Relaxed structures from a DFT study of one Ga atom on free-standing monolayer 1H-WSe2 with two Se vacancies, one in each face and as close as they can be

They can include metastable forms and reference structures, such as a clean host or a free molecule. Learned potentials proposed many of the starting structures, and made any amorphous part.

A slab (GaSe52W27, net moment 1 μB), relaxed in r2SCAN+rVV10:
80
Lattice="14.8463 8.5715 0 -14.8463 8.5715 0 0 0 17" pbc="T T F"
Se -1.616 2.803 6.336
Se -4.94 2.876 6.337
Se 4.918 2.864 6.348
Se -9.921 5.747 6.34
Se -6.608 5.744 6.34
Se -3.297 5.723 6.338
Se -0.005 5.715 6.34
Se 3.281 5.695 6.346
Se 6.603 5.735 6.345
Se 9.937 5.761 6.347
Se -8.295 8.602 6.346
Se -4.957 8.605 6.344
Se -1.654 8.595 6.339
Se 1.649 8.585 6.34
Se 4.952 8.585 6.344
Se 8.287 8.598 6.342
Se -6.6 11.46 6.345
Se -3.278 11.485 6.342
Se -0.001 11.464 6.337
Se 3.286 11.463 6.338
Se 6.595 11.45 6.34
Se 1.598 14.378 6.336
Se 1.573 2.746 6.362
Se -11.703 8.597 6.363
Se 11.684 8.617 6.353
Se -1.562 14.418 6.352
W 1.354 0.806 8.023
W -1.409 0.934 7.996
W -6.598 3.833 8.002
W -3.286 3.808 7.999
W -0.022 3.799 8.009
W 3.257 3.779 8.008
W 6.586 3.827 8.008
W -11.589 6.69 8.009
W -8.269 6.693 8.005
W -4.949 6.689 8.002
W -1.651 6.68 8.002
W 1.64 6.672 8.005
W 4.939 6.672 8.005
W 8.27 6.694 8.005
W 11.608 6.726 8.006
W -9.967 9.54 8.008
W -0.001 9.549 8.002
W 3.297 9.549 8.002
W 6.614 9.542 8.003
W -6.62 9.55 8.005
W -3.297 9.566 8.003
W 9.952 9.554 8
W -4.936 12.423 8.005
W -1.617 12.45 8
W 1.633 12.43 7.999
W 4.939 12.41 8.002
W 0.083 15.492 7.996
Se 11.689 8.629 9.648
Se -1.55 14.416 9.649
Se -1.622 2.808 9.672
Se 1.571 2.762 9.664
Se -4.94 2.877 9.662
Se 4.921 2.866 9.668
Se -9.917 5.742 9.671
Se -6.605 5.742 9.665
Se -3.298 5.721 9.664
Se -0.007 5.721 9.67
Se 3.281 5.701 9.666
Se 6.603 5.737 9.667
Se 9.936 5.761 9.665
Se -11.69 8.588 9.664
Se -8.29 8.6 9.666
Se -4.955 8.603 9.662
Se -1.653 8.595 9.664
Se 1.649 8.588 9.664
Se 4.952 8.588 9.662
Se 8.288 8.601 9.664
Se -6.597 11.459 9.667
Se -3.275 11.485 9.664
Se 0 11.463 9.662
Se 3.284 11.463 9.664
Se 6.596 11.45 9.664
Se 1.599 14.371 9.672
Ga 0.041 0.048 10.664

A slab (GaSe52W27, net moment 1 μB), relaxed in r2SCAN+rVV10:
80
Lattice="14.8463 8.5715 0 -14.8463 8.5715 0 0 0 17" pbc="T T F"
Se 3.292 5.97 6.733
Se -8.123 8.448 6.745
Se 1.64 3.115 6.781
Se -6.559 5.64 6.831
Se -3.269 5.623 6.84
Se 6.545 5.702 6.838
Se -0.013 5.792 6.831
Se -11.49 8.492 6.808
Se -4.929 8.514 6.838
Se 11.565 8.477 6.79
Se -1.677 8.572 6.828
Se 8.246 8.551 6.834
Se 1.609 8.674 6.825
Se 4.95 8.658 6.837
Se -6.671 11.385 6.839
Se -3.364 11.4 6.825
Se 6.606 11.434 6.829
Se 9.941 11.362 6.836
Se -0.066 11.454 6.835
Se 3.252 11.488 6.836
Se -5.022 14.236 6.835
Se -1.746 14.261 6.778
Se 1.497 14.345 6.842
Se 4.93 14.269 6.842
Se -1.545 2.646 6.885
Se 4.805 2.797 6.917
W 2.86 1.749 8.499
W -3.248 3.698 8.5
W 6.535 3.79 8.5
W -0.022 3.897 8.5
W 3.221 4.263 8.5
W -8.199 6.613 8.5
W -4.918 6.597 8.5
W 8.196 6.644 8.5
W -1.665 6.67 8.5
W 1.647 6.791 8.5
W 4.929 6.755 8.5
Ga -13.959 8.809 8.496
W 13.194 9.173 8.499
W -9.66 9.255 8.5
W -6.596 9.457 8.5
W -3.317 9.506 8.5
W 6.614 9.55 8.5
W 9.923 9.46 8.5
W -0.052 9.561 8.5
W 3.271 9.594 8.5
W -5.016 12.33 8.5
W 8.282 12.324 8.5
W -1.738 12.371 8.5
W 1.57 12.417 8.5
W 4.942 12.381 8.5
W -3.358 15.179 8.499
W -0.27 15.231 8.499
W 3.221 15.165 8.499
Se -1.545 2.646 10.114
Se 4.805 2.797 10.082
Se 1.639 3.115 10.218
Se -6.559 5.64 10.168
Se -3.269 5.623 10.16
Se 6.545 5.702 10.162
Se -0.014 5.792 10.169
Se -11.491 8.493 10.191
Se -4.929 8.514 10.161
Se 11.566 8.477 10.209
Se -1.677 8.572 10.172
Se 8.246 8.551 10.166
Se 1.609 8.674 10.174
Se 4.95 8.659 10.163
Se -6.671 11.385 10.16
Se -3.364 11.4 10.174
Se 6.606 11.435 10.17
Se 9.941 11.362 10.163
Se -0.065 11.454 10.165
Se 3.252 11.488 10.164
Se -5.022 14.237 10.164
Se -1.746 14.262 10.221
Se 1.497 14.346 10.157
Se 4.93 14.269 10.157
Se 3.291 5.97 10.267
Se -8.123 8.448 10.254

A slab (GaSe52W27, net moment 1 μB), relaxed in r2SCAN+rVV10:
80
Lattice="14.8463 8.5715 0 -14.8463 8.5715 0 0 0 17" pbc="T T F"
Se -3.248 5.879 6.745
Se 8.037 8.432 6.733
Se 1.683 2.691 6.841
Se -1.602 2.94 6.808
Se 3.279 5.639 6.835
Se 6.537 5.623 6.825
Se -9.811 5.671 6.836
Se -6.517 5.668 6.839
Se 0.032 5.702 6.842
Se 11.336 8.429 6.782
Se -11.472 8.496 6.778
Se -8.184 8.525 6.825
Se 4.881 8.524 6.837
Se -4.902 8.612 6.838
Se -1.597 8.638 6.832
Se 1.649 8.57 6.829
Se -9.879 11.354 6.834
Se -6.578 11.399 6.828
Se 3.326 11.432 6.834
Se 6.643 11.383 6.838
Se -3.229 11.495 6.84
Se 0.043 11.495 6.836
Se -5.002 14.23 6.831
Se 1.73 14.343 6.79
Se 10.029 11.33 6.918
Se -1.512 14.477 6.885
Ga -0.642 0.643 8.499
W 3.316 3.718 8.499
W 0.11 3.773 8.499
W -3.177 4.144 8.5
W -11.459 6.641 8.5
W -8.164 6.629 8.5
W 4.91 6.602 8.5
W 8.149 6.597 8.5
W -4.885 6.697 8.5
W -1.621 6.73 8.5
W 1.661 6.655 8.499
W 9.551 9.224 8.5
W -13.05 9.291 8.499
W -9.838 9.448 8.499
W -6.567 9.512 8.5
W 3.276 9.52 8.5
W 6.539 9.458 8.5
W -3.247 9.579 8.5
W 0.04 9.576 8.5
W 11.909 10.168 8.5
W -8.247 12.312 8.5
W 5.001 12.343 8.5
W 8.304 12.33 8.5
W -4.937 12.361 8.5
W 1.699 12.429 8.5
W -1.571 12.476 8.5
W -3.357 15.17 8.5
W 0.313 15.405 8.5
Se 10.029 11.329 10.082
Se -1.511 14.477 10.115
Se 1.683 2.691 10.157
Se -1.601 2.94 10.19
Se 3.279 5.639 10.164
Se 6.537 5.623 10.174
Se -9.811 5.671 10.164
Se -6.517 5.669 10.16
Se 0.032 5.701 10.157
Se 11.337 8.429 10.218
Se -11.472 8.496 10.22
Se -8.185 8.525 10.174
Se 4.88 8.524 10.163
Se -4.902 8.612 10.161
Se -1.597 8.638 10.168
Se 1.648 8.569 10.17
Se -9.879 11.354 10.165
Se -6.578 11.399 10.172
Se 3.325 11.432 10.166
Se 6.643 11.384 10.162
Se -3.229 11.495 10.16
Se 0.043 11.495 10.163
Se -5.002 14.23 10.169
Se 1.73 14.343 10.209
Se -3.248 5.879 10.254
Se 8.038 8.431 10.267
